Relaxed point defects in BaSrSeTe (R3m)

Each is one defect in a periodic cell, named by the atoms that it adds and removes. Nearby atoms may have rearranged, and its site needn't be the most stable one. Unless it was free, the lattice is the bulk crystal's, which may come from another functional.

Se in place of one Ba atom (Ba11Se13Sr12Te12, charge -2), loosely relaxed in r2SCAN:
48
Lattice="-9.4203 2.7194 -7.7299 -2.3551 -9.5179 -7.7299 -11.7753 1.3597 7.7299" pbc="T T T"
Sr -11.736 -4.073 -11.364
Se -7.058 -6.764 -9.663
Se -11.748 -6.79 -9.603
Se -14.109 -2.688 -9.588
Se -9.388 -2.706 -9.6
Ba -4.607 -5.607 -7.722
Ba -9.387 -5.475 -7.734
Ba -18.938 -5.436 -7.705
Ba -14.123 -5.43 -7.745
Ba -11.679 -1.456 -7.565
Te -9.358 -8.175 -5.598
Te -7.082 -4.119 -5.619
Te -16.464 -3.979 -5.642
Te -14.067 0.03 -5.573
Te -11.748 -4.183 -5.52
Te -21.156 -4.058 -5.496
Te -9.388 -0.038 -5.492
Te -4.721 -8.104 -5.382
Sr -16.471 -6.634 -3.746
Sr -4.828 -2.796 -3.714
Sr -7.072 1.387 -3.655
Sr -7.078 -6.811 -3.591
Sr -18.827 -2.686 -3.614
Sr -14.097 -2.67 -3.633
Sr -9.407 -2.725 -3.608
Sr -16.423 1.35 -3.641
Sr -11.701 1.384 -3.635
Sr -11.84 -6.889 -3.522
Se -14.042 -5.235 -1.997
Se -2.554 -1.837 -1.965
Se -18.648 2.622 -1.995
Se -9.415 -5.439 -1.873
Se -16.457 -1.386 -1.879
Se -11.743 -1.355 -1.871
Se -7.015 -1.334 -1.902
Se -14.122 2.708 -1.851
Ba -7.032 -4.002 -0.008
Ba -14.118 -0.024 0.004
Ba -9.365 0.002 0.01
Ba -4.41 0.04 -0.025
Ba -18.855 0.072 0.014
Ba -11.791 -4.143 0.058
Te -11.77 1.363 2.122
Te -14.105 -2.704 2.184
Te -9.417 -2.692 2.168
Te -16.46 1.354 2.181
Sr -11.725 -1.246 4.215
Se -12.998 1.5 6.314

Se in place of one Ba atom (Ba11Se13Sr12Te12, charge -4), loosely relaxed in r2SCAN:
48
Lattice="-9.4203 2.7194 -7.7299 -2.3551 -9.5179 -7.7299 -11.7753 1.3597 7.7299" pbc="T T T"
Sr -11.776 -4.081 -11.396
Se -11.753 -6.786 -9.634
Se -7.046 -6.794 -9.612
Se -14.184 -2.787 -9.626
Se -9.407 -2.708 -9.611
Ba -18.906 -5.462 -7.669
Ba -9.439 -5.451 -7.743
Ba -14.137 -5.435 -7.715
Ba -16.487 -1.362 -7.718
Ba -11.711 -1.302 -7.745
Te -9.46 -8.148 -5.575
Te -16.465 -4.09 -5.56
Te -11.786 -4.12 -5.574
Te -7.157 -4.133 -5.616
Te -14.049 0.047 -5.647
Te -4.746 -8.121 -5.498
Te -21.157 -4.059 -5.467
Te -9.405 -0.049 -5.494
Sr -4.893 -2.825 -3.708
Sr -14.113 -2.562 -3.714
Sr -16.338 1.295 -3.713
Sr -11.699 1.403 -3.666
Sr -7.065 1.359 -3.664
Sr -7.106 -6.846 -3.617
Sr -18.814 -2.706 -3.61
Sr -9.481 -2.733 -3.617
Sr -16.24 -6.953 -3.343
Sr -12.036 -6.948 -3.335
Se -14.096 -4.832 -1.957
Se -2.919 -1.687 -1.97
Se -18.293 2.447 -1.958
Se -9.433 -5.447 -1.857
Se -16.502 -1.37 -1.912
Se -7.152 -1.374 -1.895
Se -11.755 -1.288 -1.899
Se -14.056 2.701 -1.898
Ba -16.409 -4.137 0.015
Ba -14.167 -0.021 -0.012
Ba -9.42 -0.009 0.016
Ba -4.629 0.024 -0.016
Ba -18.852 0.096 0.014
Ba -11.83 -4.126 0.06
Te -11.797 1.342 2.013
Te -14.12 -2.682 2.217
Te -9.42 -2.699 2.17
Te -16.445 1.351 2.218
Sr -11.785 -1.074 4.387
Se -11.799 1.343 6.083

Se in place of one Ba atom (Ba11Se13Sr12Te12, charge +1, atomic moments summing to 0.6 μB), relaxed in r2SCAN:
48
Lattice="-9.4203 2.7194 -7.7299 -2.3551 -9.5179 -7.7299 -11.7753 1.3597 7.7299" pbc="T T T"
Se -11.771 -6.794 -14.079
Sr -11.782 -3.997 -11.28
Se -11.777 -6.801 -9.711
Se -7.058 -6.781 -9.684
Se -14.167 -2.739 -9.685
Se -9.402 -2.724 -9.685
Ba -18.881 -5.517 -7.852
Ba -11.796 -1.299 -7.87
Ba -9.417 -5.437 -7.761
Ba -14.135 -5.427 -7.727
Ba -16.501 -1.369 -7.724
Te -9.339 -8.154 -5.641
Te -4.617 -8.198 -5.64
Te -21.315 -4.15 -5.639
Te -16.582 -4.106 -5.627
Te -7.07 -4.083 -5.636
Te -11.731 -4.01 -5.641
Te -14.079 0.03 -5.639
Te -9.403 0.109 -5.645
Sr -14.133 -2.72 -3.724
Sr -4.719 -2.725 -3.71
Sr -16.487 1.356 -3.724
Sr -16.427 -6.835 -3.611
Sr -11.836 -6.834 -3.619
Sr -7.151 -6.752 -3.587
Sr -9.422 -2.819 -3.587
Sr -18.752 -2.671 -3.58
Sr -11.83 1.328 -3.554
Sr -6.995 1.312 -3.548
Se -14.133 -5.321 -2.049
Se -7.101 -1.383 -1.955
Se -2.456 -1.419 -2.043
Se -16.456 -1.345 -1.961
Se -11.755 -1.349 -1.959
Se -18.738 2.658 -2.049
Se -14.112 2.731 -1.958
Se -9.442 -5.453 -1.926
Ba -16.421 -4.073 -0.122
Ba -11.862 -4.078 -0.124
Ba -18.799 0.049 -0.124
Ba -4.668 -0.049 -0.14
Ba -14.131 -0.001 -0.007
Ba -9.411 -0.012 0.003
Te -14.124 -2.76 2.119
Te -9.493 -2.792 2.104
Te -16.518 1.384 2.119
Te -11.768 1.36 2.103
Sr -11.776 -1.293 4.12

Se in place of one Ba atom (Ba11Se13Sr12Te12, charge -1, atomic moments summing to 0.6 μB), loosely relaxed in r2SCAN:
48
Lattice="-9.4203 2.7194 -7.7299 -2.3551 -9.5179 -7.7299 -11.7753 1.3597 7.7299" pbc="T T T"
Sr -11.701 -4.087 -11.37
Se -7.09 -6.756 -9.657
Se -11.764 -6.798 -9.615
Se -14.091 -2.718 -9.637
Se -9.383 -2.707 -9.615
Ba -18.929 -5.457 -7.712
Ba -14.121 -5.446 -7.726
Ba -9.41 -5.447 -7.732
Ba -11.68 -1.411 -7.622
Te -9.375 -8.163 -5.597
Te -16.467 -4.05 -5.604
Te -7.063 -4.116 -5.601
Te -14.076 0.022 -5.608
Te -4.649 -8.171 -5.524
Te -21.16 -4.07 -5.525
Te -11.762 -4.145 -5.534
Te -9.397 -0.049 -5.504
Sr -4.806 -2.772 -3.689
Sr -7.087 1.388 -3.672
Sr -11.777 -6.884 -3.555
Sr -7.063 -6.818 -3.617
Sr -16.476 -6.698 -3.648
Sr -18.828 -2.71 -3.633
Sr -14.113 -2.668 -3.649
Sr -9.413 -2.733 -3.615
Sr -16.425 1.345 -3.644
Sr -11.707 1.333 -3.639
Se -14.073 -5.294 -1.98
Se -2.382 -1.59 -1.99
Se -18.678 2.626 -2.013
Se -9.398 -5.464 -1.895
Se -16.453 -1.371 -1.891
Se -11.762 -1.377 -1.871
Se -7.024 -1.36 -1.896
Se -14.089 2.712 -1.9
Se -1.323 0.361 -0.96
Ba -16.44 -4.153 -0.014
Ba -7.029 -4.072 -0.016
Ba -14.113 -0.01 0.015
Ba -9.392 -0.006 0.004
Ba -18.854 0.085 0.018
Ba -4.603 0.056 -0.028
Ba -11.784 -4.155 0.053
Te -9.374 -2.729 2.126
Te -14.108 -2.698 2.206
Te -16.451 1.351 2.195
Te -11.769 1.354 2.185
Sr -11.629 -1.36 4.124

Se in place of one Ba atom (Ba11Se13Sr12Te12, charge -3, atomic moments summing to 0.6 μB), relaxed in r2SCAN:
48
Lattice="-9.4203 2.7194 -7.7299 -2.3551 -9.5179 -7.7299 -11.7753 1.3597 7.7299" pbc="T T T"
Sr -11.792 -4.085 -11.393
Se -11.768 -6.779 -9.618
Se -7.05 -6.794 -9.605
Se -14.159 -2.727 -9.621
Se -9.413 -2.693 -9.624
Ba -11.677 -1.229 -7.756
Ba -4.684 -5.471 -7.705
Ba -14.139 -5.409 -7.721
Ba -9.44 -5.425 -7.737
Ba -16.498 -1.374 -7.717
Ba -18.904 -5.43 -7.649
Te -9.478 -8.129 -5.574
Te -11.788 -4.089 -5.58
Te -7.145 -4.083 -5.61
Te -14.057 0.009 -5.637
Te -4.754 -8.122 -5.516
Te -21.17 -4.052 -5.462
Te -16.474 -4.104 -5.545
Te -9.417 -0.034 -5.456
Sr -4.858 -2.766 -3.678
Sr -14.126 -2.63 -3.672
Sr -16.34 1.296 -3.736
Sr -11.721 1.409 -3.654
Sr -7.102 -6.818 -3.626
Sr -18.819 -2.712 -3.603
Sr -9.48 -2.727 -3.605
Sr -7.069 1.371 -3.647
Sr -16.243 -6.954 -3.369
Sr -11.981 -6.919 -3.411
Se -14.175 -5.044 -1.977
Se -2.805 -1.508 -2.002
Se -18.323 2.526 -2.016
Se -9.457 -5.45 -1.868
Se -7.132 -1.375 -1.872
Se -16.505 -1.342 -1.9
Se -11.797 -1.327 -1.876
Se -14.088 2.721 -1.895
Ba -11.866 -4.157 0.043
Ba -14.179 0.009 -0.005
Ba -9.435 -0.01 0.003
Ba -4.674 0.037 0.013
Ba -18.9 0.151 0.02
Te -11.797 1.358 2.054
Te -14.143 -2.684 2.198
Te -9.437 -2.715 2.152
Te -16.457 1.377 2.209
Sr -11.78 -1.226 4.227
Se -11.467 0.968 6.219

Se in place of one Sr atom (Ba12Se13Sr11Te12, charge +2), loosely relaxed in r2SCAN:
48
Lattice="-9.4203 2.7194 -7.7299 -2.3551 -9.5179 -7.7299 -11.7753 1.3597 7.7299" pbc="T T T"
Sr -11.774 -4.081 -11.42
Se -11.775 -6.802 -9.628
Se -7.1 -6.801 -9.626
Se -9.438 -2.75 -9.625
Se -14.085 -2.716 -9.636
Ba -18.872 -5.409 -7.827
Ba -14.159 -5.427 -7.807
Ba -9.402 -5.429 -7.791
Ba -11.768 -1.3 -7.812
Ba -4.704 -5.444 -7.713
Ba -7.064 -1.357 -7.714
Te -4.767 -8.164 -5.599
Te -21.206 -4.09 -5.603
Te -16.474 -4.088 -5.622
Te -7.083 -4.094 -5.593
Te -9.453 -0.052 -5.599
Te -14.13 -0.004 -5.595
Te -9.732 -7.982 -5.295
Te -11.777 -4.453 -5.294
Se -11.786 -6.819 -4.003
Sr -18.849 -2.727 -3.687
Sr -4.691 -2.71 -3.704
Sr -11.769 1.361 -3.674
Sr -7.064 1.357 -3.691
Sr -16.529 -6.711 -3.6
Sr -7.016 -6.739 -3.586
Sr -14.208 -2.722 -3.604
Sr -9.343 -2.715 -3.588
Sr -16.52 1.286 -3.604
Se -14.173 -5.418 -1.971
Se -9.363 -5.411 -1.969
Se -18.839 2.679 -1.981
Se -16.498 -1.37 -1.908
Se -2.356 -1.362 -1.94
Se -11.777 -1.342 -1.936
Se -7.038 -1.326 -1.907
Se -14.112 2.705 -1.934
Ba -14.09 -8.136 -0.078
Ba -11.765 -4.128 -0.099
Ba -14.17 -0.026 -0.093
Ba -9.424 -0.041 -0.081
Ba -4.651 -0.028 -0.083
Ba -7.061 -4.079 -0.014
Te -14.068 -2.667 2.119
Te -9.421 -2.71 2.109
Te -16.406 1.385 2.118
Te -11.462 1.537 2.435
Sr -11.722 -1.444 4.128

Se in place of one Sr atom (Ba12Se13Sr11Te12, charge -2), relaxed in r2SCAN:
48
Lattice="-9.4203 2.7194 -7.7299 -2.3551 -9.5179 -7.7299 -11.7753 1.3597 7.7299" pbc="T T T"
Sr -11.745 -4.042 -11.381
Se -11.756 -6.791 -9.68
Se -7.034 -6.781 -9.689
Se -14.073 -2.689 -9.699
Se -9.387 -2.709 -9.685
Ba -18.977 -5.329 -7.943
Ba -11.725 -1.359 -7.79
Ba -9.446 -5.459 -7.709
Ba -14.118 -5.432 -7.732
Ba -4.744 -5.412 -7.718
Ba -7.056 -1.409 -7.719
Ba -16.377 -1.299 -7.729
Ba -9.49 2.679 -7.625
Te -9.36 -8.181 -5.66
Te -16.515 -4.077 -5.654
Te -11.762 -4.027 -5.661
Te -7.051 -4.072 -5.587
Te -14.029 0.054 -5.598
Te -4.717 -8.117 -5.545
Te -21.192 -4.08 -5.549
Te -9.387 -0.029 -5.547
Sr -16.446 1.382 -3.75
Sr -16.37 -6.81 -3.725
Sr -9.428 -2.771 -3.651
Sr -18.824 -2.714 -3.676
Sr -14.09 -2.71 -3.748
Sr -4.663 -2.692 -3.701
Sr -7.016 1.363 -3.652
Sr -7.111 -6.781 -3.649
Sr -11.746 1.374 -3.614
Se -12.564 -7.285 -2.247
Se -16.496 -1.368 -1.995
Se -11.761 -1.38 -1.966
Se -2.335 -1.351 -1.979
Se -7.01 -1.327 -1.968
Se -14.14 2.738 -1.967
Se -9.127 -5.271 -1.868
Se -14.306 -5.238 -1.928
Se -18.748 2.457 -1.935
Ba -11.747 -4.254 -0.21
Ba -14.156 -0.013 -0.095
Ba -4.679 0.037 -0.06
Ba -9.405 0.006 0.002
Te -11.836 1.324 1.957
Te -9.43 -2.752 2.077
Te -14.073 -2.735 2.081
Te -16.472 1.42 2.079
Sr -11.727 -1.255 4.003

Se in place of one Sr atom (Ba12Se13Sr11Te12, charge -4), loosely relaxed in r2SCAN:
48
Lattice="-9.4203 2.7194 -7.7299 -2.3551 -9.5179 -7.7299 -11.7753 1.3597 7.7299" pbc="T T T"
Sr -11.765 -4.08 -11.386
Se -7.166 -6.776 -9.651
Se -14.033 -2.702 -9.667
Se -11.815 -6.805 -9.629
Se -9.467 -2.801 -9.649
Ba -19.023 -5.336 -8.016
Ba -11.721 -1.303 -7.766
Ba -14.154 -5.431 -7.678
Ba -4.854 -5.385 -7.667
Ba -7.102 -1.492 -7.661
Ba -16.328 -1.254 -7.675
Ba -9.512 -5.478 -7.649
Te -9.357 -8.221 -5.65
Te -16.577 -4.048 -5.679
Te -4.654 -8.162 -5.603
Te -11.808 -3.968 -5.647
Te -9.409 0.069 -5.596
Te -21.206 -4.069 -5.497
Te -7.133 -4.108 -5.531
Te -14.044 0.066 -5.547
Sr -16.509 -6.743 -3.723
Sr -14.194 -2.752 -3.675
Sr -4.715 -2.708 -3.675
Sr -16.568 1.347 -3.675
Sr -7.072 1.392 -3.655
Sr -7.076 -6.8 -3.636
Sr -18.868 -2.717 -3.647
Sr -9.435 -2.705 -3.637
Sr -11.748 1.392 -3.637
Se -11.767 -6.79 -1.962
Se -14.714 -5.143 -1.953
Se -2.371 -1.353 -2.023
Se -11.787 -1.329 -1.967
Se -14.124 2.717 -1.963
Se -8.854 -5.096 -1.918
Se -16.515 -1.36 -1.949
Se -7.017 -1.263 -1.938
Se -18.9 2.081 -1.95
Ba -13.96 -8.046 -0.309
Ba -11.789 -4.273 -0.299
Ba -14.175 -0.01 -0.061
Ba -9.439 0.001 0.048
Ba -4.648 0.041 -0.038
Te -9.458 -2.79 2.045
Te -14.149 -2.749 2.098
Te -11.854 1.327 2.06
Te -16.53 1.382 2.098
Sr -11.757 -1.389 4.008

Se in place of one Sr atom (Ba12Se13Sr11Te12, charge +1, atomic moments summing to 0.6 μB), relaxed in r2SCAN:
48
Lattice="-9.4203 2.7194 -7.7299 -2.3551 -9.5179 -7.7299 -11.7753 1.3597 7.7299" pbc="T T T"
Sr -11.766 -4.073 -11.404
Se -11.776 -6.803 -9.613
Se -7.104 -6.79 -9.617
Se -9.43 -2.762 -9.616
Se -14.071 -2.703 -9.636
Ba -18.903 -5.401 -7.842
Ba -14.182 -5.415 -7.825
Ba -9.404 -5.434 -7.787
Ba -11.758 -1.292 -7.788
Ba -16.444 -1.339 -7.692
Ba -4.728 -5.425 -7.649
Ba -7.06 -1.385 -7.649
Te -4.753 -8.167 -5.558
Te -21.202 -4.086 -5.582
Te -16.477 -4.099 -5.599
Te -9.449 -0.036 -5.555
Te -9.478 -8.162 -5.484
Te -11.807 -4.144 -5.475
Te -7.114 -4.109 -5.528
Te -14.113 0.004 -5.538
Se -11.776 -6.805 -4.853
Sr -18.85 -2.729 -3.661
Sr -4.678 -2.702 -3.669
Sr -7.052 1.36 -3.675
Sr -14.241 -2.741 -3.551
Sr -16.557 1.271 -3.555
Sr -11.773 1.36 -3.645
Sr -16.519 -6.686 -3.548
Sr -7.033 -6.73 -3.538
Sr -9.342 -2.73 -3.537
Se -9.259 -5.349 -1.857
Se -16.513 -1.378 -1.878
Se -11.785 -1.366 -1.927
Se -2.339 -1.354 -1.933
Se -7.019 -1.321 -1.907
Se -14.141 2.711 -1.927
Se -14.297 -5.35 -1.847
Se -18.843 2.527 -1.847
Ba -14.07 -8.127 -0.096
Ba -11.774 -4.156 -0.113
Ba -9.42 -0.062 -0.094
Ba -14.164 -0.022 -0.076
Ba -4.638 -0.026 -0.06
Te -9.436 -2.712 2.132
Te -14.055 -2.659 2.155
Te -16.389 1.392 2.152
Te -11.677 1.412 2.258
Sr -11.693 -1.449 4.182

Se in place of one Sr atom (Ba12Se13Sr11Te12, charge -1, atomic moments summing to 0.6 μB), relaxed in r2SCAN:
48
Lattice="-9.4203 2.7194 -7.7299 -2.3551 -9.5179 -7.7299 -11.7753 1.3597 7.7299" pbc="T T T"
Sr -11.742 -4.059 -11.398
Se -11.748 -6.786 -9.676
Se -7.054 -6.772 -9.69
Se -14.078 -2.7 -9.699
Se -9.389 -2.726 -9.689
Ba -18.859 -5.358 -7.883
Ba -11.732 -1.362 -7.77
Ba -9.445 -5.455 -7.691
Ba -14.08 -5.394 -7.735
Ba -4.746 -5.417 -7.722
Ba -7.063 -1.407 -7.721
Ba -9.474 2.688 -7.688
Te -9.365 -8.173 -5.635
Te -4.7 -8.126 -5.57
Te -21.181 -4.075 -5.627
Te -16.484 -4.081 -5.627
Te -7.048 -4.072 -5.589
Te -11.759 -4.026 -5.636
Te -14.039 0.048 -5.597
Te -9.388 -0.01 -5.57
Sr -16.458 -6.803 -3.672
Sr -18.818 -2.709 -3.679
Sr -14.078 -2.684 -3.739
Sr -4.68 -2.704 -3.685
Sr -16.422 1.382 -3.744
Sr -7.028 1.374 -3.669
Sr -7.107 -6.782 -3.648
Sr -9.425 -2.769 -3.649
Sr -11.729 1.384 -3.634
Se -12.834 -7.431 -2.672
Se -14.279 -5.284 -1.963
Se -2.366 -1.369 -1.966
Se -16.457 -1.344 -1.961
Se -7.022 -1.328 -1.968
Se -18.774 2.508 -1.966
Se -11.747 -1.339 -1.936
Se -14.096 2.729 -1.935
Se -9.202 -5.317 -1.848
Ba -11.715 -4.142 -0.156
Ba -14.122 0 -0.059
Ba -6.975 -4.03 -0.007
Ba -9.356 0.016 -0.004
Ba -4.688 0.034 -0.041
Te -14.083 -2.725 2.085
Te -9.419 -2.724 2.103
Te -16.462 1.4 2.082
Te -11.743 1.376 2.131
Sr -11.765 -1.339 4.057

Se in place of one Sr atom (Ba12Se13Sr11Te12, charge -3, atomic moments summing to 0.6 μB), relaxed in r2SCAN:
48
Lattice="-9.4203 2.7194 -7.7299 -2.3551 -9.5179 -7.7299 -11.7753 1.3597 7.7299" pbc="T T T"
Sr -11.763 -4.058 -11.383
Se -7.119 -6.765 -9.66
Se -9.437 -2.75 -9.656
Se -14.066 -2.689 -9.678
Se -11.797 -6.791 -9.646
Ba -19.018 -5.324 -7.998
Ba -11.735 -1.323 -7.766
Ba -9.499 -5.466 -7.662
Ba -14.142 -5.428 -7.69
Ba -4.825 -5.38 -7.671
Ba -7.088 -1.462 -7.656
Ba -16.362 -1.267 -7.699
Te -16.566 -4.055 -5.671
Te -9.368 -8.2 -5.646
Te -4.683 -8.143 -5.58
Te -11.796 -3.983 -5.635
Te -14.051 0.064 -5.567
Te -9.412 0.057 -5.583
Te -21.208 -4.069 -5.535
Te -7.114 -4.087 -5.519
Sr -16.44 -6.739 -3.705
Sr -18.861 -2.709 -3.659
Sr -14.175 -2.72 -3.691
Sr -4.682 -2.688 -3.685
Sr -16.522 1.354 -3.704
Sr -7.055 1.39 -3.651
Sr -7.099 -6.795 -3.635
Sr -9.445 -2.708 -3.637
Sr -11.757 1.39 -3.624
Se -12.02 -7.12 -2.172
Se -16.529 -1.35 -1.958
Se -11.787 -1.355 -1.953
Se -7.019 -1.287 -1.95
Se -2.346 -1.339 -1.999
Se -14.142 2.73 -1.955
Se -9.013 -5.171 -1.88
Se -14.552 -5.128 -1.898
Se -18.814 2.228 -1.894
Ba -11.792 -4.331 -0.316
Ba -14.083 -8.097 -0.14
Ba -14.168 -0.009 -0.062
Ba -9.437 0.006 0.035
Ba -4.67 0.046 -0.043
Te -11.85 1.335 2.043
Te -9.47 -2.778 2.05
Te -14.104 -2.742 2.092
Te -16.502 1.419 2.099
Sr -11.737 -1.33 4.013

Te in place of one Ba atom (Ba11Se12Sr12Te13, charge +2), loosely relaxed in r2SCAN:
48
Lattice="-9.4203 2.7194 -7.7299 -2.3551 -9.5179 -7.7299 -11.7753 1.3597 7.7299" pbc="T T T"
Sr -11.777 -4.08 -11.362
Se -11.789 -6.817 -9.681
Se -7.09 -6.783 -9.679
Se -9.406 -2.767 -9.681
Se -14.148 -2.746 -9.692
Ba -11.769 -1.396 -7.791
Ba -18.828 -5.475 -7.729
Ba -14.129 -5.452 -7.722
Ba -9.453 -5.472 -7.744
Ba -16.486 -1.375 -7.719
Te -9.414 2.705 -7.635
Te -4.465 -8.306 -5.825
Te -21.464 -4.245 -5.819
Te -9.417 0.282 -5.834
Te -7.095 -4.105 -5.588
Te -14.087 0.005 -5.618
Te -9.405 -8.186 -5.545
Te -16.498 -4.098 -5.539
Te -11.78 -4.07 -5.548
Sr -4.775 -2.767 -3.675
Sr -14.116 -2.657 -3.683
Sr -16.399 1.314 -3.692
Sr -16.459 -6.827 -3.602
Sr -11.8 -6.823 -3.592
Sr -7.121 -6.792 -3.602
Sr -9.433 -2.797 -3.596
Sr -18.791 -2.704 -3.604
Sr -7.056 1.341 -3.631
Sr -11.768 1.35 -3.633
Se -11.756 -1.375 -1.957
Se -7.088 -1.379 -1.962
Se -14.122 2.721 -1.957
Se -9.42 -5.452 -1.901
Se -16.457 -1.355 -1.937
Se -14.136 -5.735 -1.682
Se -2.11 -1.228 -1.697
Se -19.107 2.857 -1.671
Ba -4.729 0.003 -0.054
Ba -16.484 -4.07 -0.022
Ba -11.788 -4.068 0.005
Ba -18.821 -0.021 -0.026
Ba -14.104 0 0.014
Ba -9.42 -0.008 0.009
Te -14.138 -2.715 2.186
Te -9.427 -2.734 2.191
Te -16.475 1.333 2.181
Te -11.758 1.358 2.167
Sr -11.778 -1.339 4.128

Te in place of one Ba atom (Ba11Se12Sr12Te13, charge -2), loosely relaxed in r2SCAN:
48
Lattice="-9.4203 2.7194 -7.7299 -2.3551 -9.5179 -7.7299 -11.7753 1.3597 7.7299" pbc="T T T"
Sr -11.797 -4.096 -11.348
Se -11.806 -6.816 -9.583
Se -7.051 -6.82 -9.589
Se -14.152 -2.717 -9.599
Se -9.432 -2.695 -9.588
Ba -9.439 -5.446 -7.773
Ba -11.72 -1.234 -7.756
Ba -19.105 -5.421 -7.718
Ba -14.196 -5.425 -7.742
Ba -16.521 -1.379 -7.715
Ba -4.76 -5.487 -7.598
Ba -7.131 -1.392 -7.59
Te -9.376 -8.212 -5.643
Te -16.544 -4.122 -5.586
Te -11.799 -4.002 -5.644
Te -14.114 0.001 -5.601
Te -4.731 -8.167 -5.489
Te -7.152 -4.134 -5.526
Te -9.436 -0.008 -5.494
Te -21.154 -4.052 -5.339
Sr -11.645 -6.71 -3.849
Sr -14.168 -2.654 -3.68
Sr -16.435 1.289 -3.686
Sr -7.063 -6.85 -3.594
Sr -4.775 -2.754 -3.64
Sr -18.814 -2.701 -3.571
Sr -9.463 -2.687 -3.596
Sr -11.76 1.368 -3.629
Sr -7.093 1.352 -3.62
Sr -16.414 -6.874 -3.549
Se -14.349 -5.125 -1.954
Se -2.553 -1.471 -2.046
Se -18.663 2.34 -1.954
Se -9.405 -5.428 -1.944
Se -16.496 -1.371 -1.863
Se -11.825 -1.406 -1.874
Se -7.078 -1.377 -1.869
Se -14.195 2.701 -1.873
Te -13.196 -7.66 -1.323
Ba -11.887 -4.306 0.015
Ba -9.444 -0.062 -0.013
Ba -14.167 -0.018 0.012
Ba -4.577 -0.018 -0.022
Te -9.484 -2.744 2.143
Te -11.761 1.365 2.091
Te -14.123 -2.724 2.184
Te -16.49 1.371 2.183
Sr -11.802 -1.257 4.185

Te in place of one Ba atom (Ba11Se12Sr12Te13, charge -4), relaxed in r2SCAN:
48
Lattice="-9.4203 2.7194 -7.7299 -2.3551 -9.5179 -7.7299 -11.7753 1.3597 7.7299" pbc="T T T"
Sr -11.785 -4.067 -11.364
Se -11.773 -6.798 -9.605
Se -7.026 -6.792 -9.621
Se -14.185 -2.764 -9.612
Se -9.396 -2.689 -9.62
Ba -9.441 -5.452 -7.766
Ba -11.647 -1.216 -7.774
Ba -19.02 -5.46 -7.689
Ba -14.153 -5.428 -7.707
Ba -16.496 -1.367 -7.724
Te -7.164 -4.141 -5.668
Te -14.023 0.062 -5.702
Te -9.423 -8.161 -5.621
Te -16.505 -4.095 -5.593
Te -11.775 -4.087 -5.619
Te -4.761 -8.107 -5.419
Te -21.144 -4.047 -5.373
Te -9.399 -0.068 -5.42
Sr -4.928 -2.847 -3.759
Sr -14.111 -2.52 -3.773
Sr -16.306 1.277 -3.771
Sr -7.125 -6.841 -3.609
Sr -9.483 -2.751 -3.611
Sr -18.79 -2.69 -3.6
Sr -7.06 1.344 -3.635
Sr -11.706 1.399 -3.638
Sr -16.246 -6.934 -3.331
Sr -12.012 -6.935 -3.336
Se -14.11 -4.842 -2.114
Se -2.891 -1.672 -2.133
Se -18.317 2.438 -2.11
Se -9.453 -5.459 -1.875
Se -16.479 -1.357 -1.906
Se -7.129 -1.387 -1.883
Se -11.775 -1.311 -1.882
Se -14.09 2.695 -1.88
Ba -16.373 -4.2 -0.007
Ba -11.882 -4.225 0.039
Ba -14.167 -0.021 0.009
Ba -9.42 -0.027 0.022
Ba -4.516 0.04 -0.046
Ba -18.884 0.15 -0.006
Te -9.446 -2.727 2.138
Te -11.785 1.352 2.095
Te -14.116 -2.707 2.186
Te -16.464 1.364 2.19
Sr -11.773 -1.085 4.4
Te -11.787 1.357 6.657

Te in place of one Ba atom (Ba11Se12Sr12Te13, charge +1, atomic moments summing to 0.6 μB), loosely relaxed in r2SCAN:
48
Lattice="-9.4203 2.7194 -7.7299 -2.3551 -9.5179 -7.7299 -11.7753 1.3597 7.7299" pbc="T T T"
Te -11.708 -6.784 -15.324
Sr -11.737 -4.074 -11.357
Se -11.789 -6.82 -9.667
Se -14.162 -2.777 -9.687
Se -7.067 -6.805 -9.638
Se -9.415 -2.735 -9.639
Ba -11.792 -1.348 -7.809
Ba -14.131 -5.452 -7.718
Ba -9.443 -5.464 -7.745
Ba -18.864 -5.45 -7.692
Ba -16.489 -1.375 -7.702
Te -9.391 0.337 -5.851
Te -4.402 -8.314 -5.839
Te -9.394 -8.181 -5.556
Te -11.766 -4.058 -5.561
Te -7.103 -4.111 -5.598
Te -14.103 0.001 -5.574
Te -21.156 -4.07 -5.525
Te -16.468 -4.112 -5.534
Sr -4.761 -2.759 -3.682
Sr -14.114 -2.696 -3.658
Sr -16.441 1.339 -3.659
Sr -16.483 -6.885 -3.592
Sr -11.81 -6.825 -3.602
Sr -7.12 -6.789 -3.598
Sr -9.428 -2.803 -3.589
Sr -18.799 -2.708 -3.612
Sr -11.765 1.357 -3.63
Sr -7.028 1.373 -3.624
Se -2.504 -1.457 -2.015
Se -11.747 -1.376 -1.954
Se -7.121 -1.376 -1.957
Se -14.122 2.729 -1.951
Se -9.419 -5.454 -1.907
Se -16.449 -1.35 -1.927
Se -14.132 -5.673 -1.747
Se -19.057 2.829 -1.73
Ba -4.696 -0.038 -0.073
Ba -16.481 -4.082 -0.036
Ba -11.788 -4.113 0.037
Ba -18.828 -0.018 -0.038
Ba -14.109 -0.001 0.008
Ba -9.42 -0.012 0.011
Te -14.149 -2.739 2.136
Te -16.501 1.339 2.134
Te -9.428 -2.701 2.199
Te -11.765 1.35 2.158
Sr -11.844 -1.335 4.137
